Relaxed crystal structures

Li2CuMn3O8 (C2/m), relaxed in r2SCAN+U:
{"group": "C2/m", "cell": {"a": 9.953, "b": 5.706, "c": 5.724, "beta": 121.68}, "sites": [["Li", "4i", 0.3882, 0, 0.1434], ["Cu", "2a", 0, 0, 0], ["Mn", "2c", 0, 0, 0.5], ["Mn", "4f", 0.25, 0.25, 0.5], ["O", "4i", 0.2288, 0, 0.7087], ["O", "4i", 0.2649, 0, 0.3028], ["O", "8j", 0.0252, 0.2255, 0.2808]]}

Li5MnO6 (C2/m), relaxed in r2SCAN+U:
{"group": "C2/m", "cell": {"a": 4.985, "b": 8.64, "c": 4.966, "beta": 110.49}, "sites": [["Mn", "2b", 0, 0.5, 0], ["Li", "4g", 0, 0.1708, 0], ["Li", "2c", 0, 0, 0.5], ["Li", "4h", 0, 0.6827, 0.5], ["O", "4i", 0.2705, 0, 0.2295], ["O", "8j", 0.2323, 0.3467, 0.2367]]}
